Relaxed point defects in BaTa2O6 (P-31m)

Each is one defect in a periodic cell, named by the atoms that it adds and removes. Nearby atoms may have rearranged, and its site needn't be the most stable one. Unless it was free, the lattice is the bulk crystal's, which may come from another functional.

Cr in place of one Ta atom (Ba16CrO96Ta31, atomic moments summing to 0.9 μB), relaxed in r2SCAN:
144
Lattice="10.7027 9.2688 0 -10.7027 9.2688 0 0 9.2688 11.3571" pbc="T T T"
Ba 2.648 4.552 0.016
Ba -5.383 9.33 0.014
Ba 0.01 9.256 0
Ba 5.337 9.26 -0.001
Ba -2.677 13.904 0.004
Ba 2.686 13.902 0.009
O -3.749 6.456 1.712
O 1.616 6.458 1.702
O -1.066 7.369 1.678
O 4.293 7.431 1.726
O -6.419 7.472 1.729
O -3.214 9.235 1.685
O -8.625 9.305 1.749
O 2.128 9.26 1.738
O 7.487 9.27 1.671
O -1.063 11.099 1.696
O 9.726 11.089 1.719
O -6.565 11.203 1.668
O -3.784 12.014 1.656
O 1.643 12.058 1.735
O 6.983 12.075 1.685
O -5.898 13.921 1.679
O -0.533 13.889 1.702
O -3.72 15.75 1.722
O 1.623 15.751 1.717
O -1.06 16.687 1.715
O 1.436 2.861 1.821
O -0.571 4.556 1.783
O 4.341 11.069 1.778
O 4.794 13.888 1.755
Ta 8.128 10.812 2.672
Ta 0.004 6.154 2.807
Ta -2.677 7.699 2.834
Ta -2.698 10.797 2.804
Ta -5.405 12.338 2.778
Ta -0.001 12.339 2.835
Ta -5.334 15.44 2.832
Ta 0.007 15.438 2.829
Ta 5.332 15.448 2.833
Ta 2.66 17.027 2.842
Cr -0.007 3.197 2.901
Ta 2.682 7.704 2.857
Ta 2.698 10.801 2.858
Ta -8.156 10.857 2.922
Ta 5.405 12.342 2.905
Ta -2.657 17 2.867
O 9.244 12.157 3.831
O 0.616 4.564 3.905
O -2.115 9.258 3.931
O -4.342 11.058 3.891
O -1.646 12.061 3.929
O -4.804 13.874 3.925
O -2.078 18.574 3.912
O -1.599 6.443 3.951
O -4.279 7.426 3.958
O 1.071 7.366 3.978
O 3.219 9.242 3.989
O 1.064 11.1 3.97
O 6.562 11.203 3.987
O 3.783 12.019 4.015
O -6.991 12.073 3.966
O 0.54 13.888 3.961
O 5.893 13.928 3.996
O -6.951 15.721 3.963
O -1.615 15.738 3.966
O 3.731 15.773 3.968
O -4.28 16.713 3.965
O 1.055 16.681 3.968
O 3.157 18.573 4.004
O 0.971 20.417 3.977
Ba 0.003 9.248 5.668
Ba 5.391 9.333 5.656
Ba -8.02 13.906 5.688
Ba -2.695 13.894 5.667
Ba 2.678 13.908 5.667
Ba 8.019 13.861 5.674
Ba 0.02 18.544 5.669
Ba 5.327 18.529 5.668
O -1.056 7.435 7.393
O -3.244 9.255 7.385
O 2.107 9.273 7.392
O -1.057 11.087 7.391
O 4.286 11.1 7.39
O -3.737 12.065 7.393
O 1.613 12.076 7.393
O 6.959 12.055 7.384
O -5.903 13.907 7.401
O -0.568 13.901 7.387
O 4.791 13.895 7.396
O -9.082 15.747 7.385
O -3.724 15.731 7.403
O 1.622 15.725 7.397
O 6.973 15.708 7.398
O -6.394 16.725 7.398
O -1.057 16.707 7.39
O 4.296 16.697 7.405
O -3.221 18.539 7.386
O 2.13 18.526 7.396
O -1.062 20.389 7.376
O 4.296 20.371 7.401
O 1.626 21.328 7.393
O -0.541 23.175 7.381
Ta -2.681 10.799 8.509
Ta 2.668 10.814 8.509
Ta -5.348 12.362 8.528
Ta -0.011 12.357 8.511
Ta 5.351 12.351 8.516
Ta -0.005 15.448 8.505
Ta 5.349 15.437 8.525
Ta -5.347 15.457 8.521
Ta -8.021 16.994 8.508
Ta -2.676 16.998 8.519
Ta 2.676 16.98 8.528
Ta 8.024 16.98 8.509
Ta -2.666 20.083 8.513
Ta 2.681 20.073 8.518
Ta 0.009 21.63 8.509
Ta 0.005 24.719 8.517
O 1.063 11.121 9.645
O -1.625 12.059 9.632
O 3.743 12.053 9.642
O -4.786 13.908 9.646
O 0.534 13.903 9.642
O 5.913 13.89 9.641
O -6.973 15.731 9.633
O -1.617 15.747 9.638
O 3.724 15.709 9.645
O -9.639 16.7 9.636
O -4.301 16.731 9.636
O 1.05 16.704 9.634
O 6.408 16.696 9.637
O -7.479 18.539 9.638
O -2.101 18.546 9.633
O 8.582 18.526 9.632
O -4.285 20.365 9.635
O 1.055 20.362 9.632
O 6.41 20.361 9.637
O -1.614 21.348 9.628
O 3.736 21.333 9.648
O 0.57 23.17 9.632
O -1.618 24.993 9.633
O 3.228 18.527 9.651
Ba 0.008 9.273 11.355
Ba -2.641 13.911 11.351

Cr in place of one Ta atom (Ba8CrO48Ta15, charge +1), loosely relaxed in HSE06:
72
Lattice="-5.3513 -9.2688 0 -10.7027 0 0 0 0 -11.3571" pbc="T T T"
Ba -7.936 -4.654 -11.356
O -13.937 -9.264 -9.653
O -8.567 -9.245 -9.673
O -11.802 -7.4 -9.676
O -9.099 -6.458 -9.655
O -3.751 -2.777 -9.657
O -6.424 -1.866 -9.667
O -11.277 -4.64 -9.642
O -9.084 -2.778 -9.645
O -1.084 -1.809 -9.64
O -6.337 -7.328 -9.487
O -3.867 -6.43 -9.481
O -5.87 -4.756 -9.471
Ta -13.387 -7.688 -8.659
Ta -8.012 -7.73 -8.663
Ta -10.714 -3.079 -8.643
Ta -5.385 -3.095 -8.649
Ta -10.699 -6.163 -8.439
Ta -2.687 -1.551 -8.439
Ta -8.05 -1.53 -8.432
Cr -5.357 -6.17 -8.184
O -12.912 -9.219 -7.4
O -7.504 -9.238 -7.418
O -9.571 -7.371 -7.401
O -4.46 -7.375 -7.421
O -12.334 -6.498 -7.414
O -6.838 -6.361 -7.412
O -4.769 -4.802 -7.409
O -10.186 -4.614 -7.407
O -6.952 -2.795 -7.415
O -1.606 -2.773 -7.407
O -9.647 -1.859 -7.402
O -4.297 -1.931 -7.394
Ba -10.704 -9.25 -5.685
Ba -13.246 -4.589 -5.619
Ba -8.141 -4.543 -5.62
Ba -10.749 -0.121 -5.622
O -13.954 -9.221 -3.96
O -6.392 -7.453 -3.966
O -11.755 -7.394 -3.973
O -9.063 -6.485 -3.963
O -3.729 -6.407 -3.958
O -11.184 -4.629 -3.958
O -5.971 -4.63 -3.957
O -3.772 -2.811 -3.964
O -9.124 -2.726 -3.958
O -1.098 -1.894 -3.956
O -6.443 -1.805 -3.963
O -3.224 -0.029 -3.97
Ta -8.014 -7.752 -2.865
Ta -13.373 -7.679 -2.866
Ta -5.363 -6.168 -2.853
Ta -5.395 -3.081 -2.865
Ta -10.671 -6.178 -2.825
Ta -10.703 -3.085 -2.79
Ta -2.7 -1.575 -2.826
Ta -8.048 -1.498 -2.827
O -12.827 -9.225 -1.735
O -9.628 -7.457 -1.738
O -4.266 -7.377 -1.72
O -12.292 -6.45 -1.727
O -6.952 -6.525 -1.716
O -10.09 -4.631 -1.719
O -4.866 -4.619 -1.718
O -7 -2.766 -1.728
O -1.645 -2.848 -1.721
O -9.672 -1.789 -1.714
O -4.319 -1.85 -1.729
O -2.124 -0.033 -1.732
Ba -5.364 0 -0.057
Ba -5.376 -9.166 0
Ba -2.76 -4.69 0

Cr in place of one Ta atom (Ba8CrO48Ta15, atomic moments summing to 0.9 μB), loosely relaxed in HSE06:
72
Lattice="-5.3513 -9.2688 0 -10.7027 0 0 0 0 -11.3571" pbc="T T T"
Ba -16.016 -9.263 -11.34
Ba -10.781 -9.211 -11.346
Ba -13.386 -4.687 -11.323
O -6.359 -7.452 -9.654
O -9.109 -6.496 -9.705
O -3.246 -0.02 -9.68
O -13.955 -9.235 -9.567
O -11.88 -7.342 -9.622
O -5.936 -4.699 -9.55
O -11.225 -4.635 -9.648
O -9.088 -2.758 -9.632
O -3.757 -2.799 -9.633
O -6.427 -1.84 -9.622
O -1.078 -1.849 -9.631
O -3.913 -6.404 -9.509
Ta -7.959 -7.738 -8.714
Ta -10.702 -3.102 -8.552
Ta -10.706 -6.21 -8.495
Ta -5.363 -3.097 -8.548
Ta -2.676 -1.553 -8.479
Ta -8.042 -1.523 -8.464
Ta -13.486 -7.679 -8.422
Cr -5.363 -6.066 -8.443
O -7.466 -9.245 -7.462
O -6.817 -6.401 -7.546
O -9.561 -7.382 -7.44
O -4.361 -7.364 -7.365
O -4.762 -4.7 -7.449
O -10.167 -4.641 -7.408
O -6.959 -2.798 -7.391
O -1.62 -2.806 -7.404
O -9.644 -1.86 -7.381
O -4.286 -1.881 -7.38
O -12.875 -9.242 -7.342
O -12.307 -6.494 -7.345
Ba -10.662 -9.209 -5.693
Ba -5.373 -9.244 -5.691
Ba -8.055 -4.653 -5.687
Ba -2.68 -4.639 -5.662
O -11.785 -7.428 -3.955
O -6.422 -7.4 -3.963
O -9.103 -6.485 -3.963
O -11.26 -4.642 -3.952
O -9.085 -2.81 -3.957
O -3.218 -0.002 -3.955
O -13.971 -9.262 -3.946
O -3.747 -6.449 -3.943
O -5.922 -4.607 -3.949
O -3.732 -2.788 -3.945
O -11.756 -1.829 -3.938
O -6.407 -1.794 -3.947
Ta -13.399 -7.72 -2.845
Ta -8.025 -7.724 -2.844
Ta -10.709 -6.188 -2.829
Ta -5.364 -6.151 -2.825
Ta -10.709 -3.097 -2.841
Ta -5.353 -3.06 -2.844
Ta -8.038 -1.544 -2.845
Ta -2.673 -1.542 -2.812
O -12.862 -9.266 -1.716
O -7.442 -9.26 -1.729
O -9.647 -7.451 -1.732
O -4.303 -7.408 -1.716
O -12.317 -6.493 -1.709
O -6.981 -6.452 -1.727
O -10.149 -4.649 -1.722
O -4.797 -4.609 -1.722
O -12.333 -2.827 -1.723
O -6.972 -2.785 -1.727
O -9.644 -1.86 -1.719
O -4.302 -1.8 -1.721
Ba -8.03 -4.614 0.001

Cr in place of one Ta atom (Ba8CrO48Ta15, charge -2, atomic moments summing to 2.7 μB), loosely relaxed in HSE06:
72
Lattice="-5.3513 -9.2688 0 -10.7027 0 0 0 0 -11.3571" pbc="T T T"
Ba -13.37 -4.642 -11.259
Ba -8.031 -4.63 -11.26
Ba -5.35 -0.001 -11.256
Ba -0.01 -0.004 -11.259
O -9.108 -2.752 -9.653
O -13.933 -9.25 -9.642
O -6.359 -7.516 -9.606
O -11.757 -7.423 -9.643
O -9.067 -6.476 -9.636
O -3.696 -6.382 -9.608
O -11.211 -4.642 -9.65
O -6.012 -4.642 -9.608
O -3.752 -2.812 -9.638
O -1.086 -1.871 -9.647
O -6.416 -1.827 -9.635
O -3.237 -0.012 -9.634
Ta -13.499 -7.655 -8.522
Ta -7.907 -7.658 -8.515
Ta -10.701 -6.236 -8.519
Cr -5.355 -6.183 -8.519
Ta -5.352 -3.236 -8.519
Ta -10.705 -3.091 -8.518
Ta -7.98 -1.52 -8.522
Ta -2.724 -1.52 -8.516
O -7.463 -9.254 -7.398
O -4.349 -7.516 -7.436
O -9.656 -7.44 -7.402
O -12.334 -6.485 -7.397
O -7.012 -6.388 -7.424
O -10.193 -4.645 -7.388
O -4.695 -4.643 -7.429
O -6.952 -2.813 -7.401
O -1.602 -2.766 -7.39
O -9.614 -1.882 -7.386
O -4.283 -1.833 -7.398
O -7.478 -0.012 -7.4
Ba -8.034 -4.637 -5.778
Ba -2.675 -4.632 -5.777
Ba -10.687 -0.003 -5.779
Ba -5.36 -0.004 -5.783
O -11.76 -7.434 -3.956
O -6.408 -7.444 -3.951
O -11.264 -4.633 -3.952
O -9.087 -2.796 -3.956
O -3.735 -2.804 -3.953
O -6.404 -1.827 -3.95
O -1.057 -1.824 -3.95
O -8.591 -0.001 -3.951
O -9.078 -6.455 -3.947
O -3.728 -6.458 -3.949
O -5.926 -4.637 -3.947
O -3.252 0 -3.95
Ta -13.379 -7.725 -2.841
Ta -8.029 -7.727 -2.84
Ta -10.702 -6.18 -2.841
Ta -5.351 -6.183 -2.84
Ta -10.704 -3.088 -2.841
Ta -5.353 -3.094 -2.839
Ta -8.024 -1.546 -2.839
Ta -2.678 -1.543 -2.841
O -15.002 -7.454 -1.734
O -9.651 -7.446 -1.73
O -12.322 -6.468 -1.728
O -6.971 -6.467 -1.728
O -10.143 -4.635 -1.728
O -4.776 -4.639 -1.734
O -6.973 -2.815 -1.73
O -1.622 -2.807 -1.73
O -9.641 -1.837 -1.724
O -4.294 -1.835 -1.726
O -7.455 -0.002 -1.731
O -2.109 -0.001 -1.729

Cr in place of one Ta atom (Ba8CrO48Ta15, charge -3, atomic moments summing to 3.5 μB), loosely relaxed in HSE06:
72
Lattice="-5.3513 -9.2688 0 -10.7027 0 0 0 0 -11.3571" pbc="T T T"
Ba -8.091 -4.597 -11.308
Ba -13.295 -4.519 -11.281
Ba -10.766 -0.137 -11.271
Ba -5.317 -0.047 -11.306
O -9.143 -2.719 -9.65
O -13.959 -9.227 -9.641
O -11.721 -7.451 -9.644
O -6.323 -7.542 -9.606
O -9.028 -6.489 -9.637
O -3.659 -6.317 -9.612
O -11.167 -4.665 -9.65
O -6.055 -4.634 -9.603
O -3.802 -2.791 -9.639
O -1.143 -1.962 -9.65
O -6.45 -1.811 -9.631
O -3.216 -0.031 -9.629
Ta -13.492 -7.627 -8.556
Ta -7.874 -7.676 -8.526
Ta -10.671 -6.261 -8.523
Cr -5.346 -6.166 -8.532
Ta -5.392 -3.221 -8.527
Ta -10.708 -3.112 -8.487
Ta -8.007 -1.492 -8.508
Ta -2.738 -1.536 -8.486
O -4.328 -7.486 -7.456
O -12.835 -9.26 -7.403
O -9.633 -7.464 -7.408
O -12.314 -6.476 -7.416
O -6.991 -6.406 -7.426
O -10.156 -4.657 -7.387
O -4.723 -4.627 -7.436
O -6.988 -2.802 -7.399
O -1.623 -2.81 -7.38
O -9.649 -1.852 -7.384
O -4.306 -1.829 -7.387
O -2.076 -0.009 -7.403
Ba -2.712 -4.67 -5.757
Ba -15.999 -9.176 -5.709
Ba -10.727 -9.25 -5.725
Ba -7.992 -4.658 -5.72
O -3.801 -6.581 -4.135
O -11.275 -4.613 -3.97
O -3.709 -2.791 -3.972
O -1.037 -1.798 -3.952
O -8.611 -9.244 -3.934
O -11.753 -7.451 -3.939
O -6.433 -7.451 -3.935
O -9.099 -6.434 -3.945
O -5.937 -4.629 -3.928
O -9.058 -2.805 -3.941
O -6.371 -1.826 -3.947
O -8.597 -0.03 -3.933
Ta -10.746 -6.197 -2.873
Ta -10.675 -3.08 -2.858
Ta -5.337 -3.131 -2.869
Ta -2.674 -1.507 -2.857
Ta -13.48 -7.671 -2.809
Ta -8.014 -7.661 -2.798
Ta -5.253 -6.233 -2.809
Ta -7.979 -1.508 -2.805
O -12.423 -6.383 -1.771
O -4.647 -4.676 -1.777
O -7.504 -9.232 -1.702
O -4.45 -7.706 -1.727
O -9.693 -7.407 -1.716
O -7.008 -6.393 -1.736
O -10.201 -4.626 -1.722
O -6.91 -2.822 -1.714
O -12.269 -2.718 -1.71
O -9.581 -1.876 -1.695
O -4.248 -1.872 -1.719
O -7.393 -0.002 -1.736
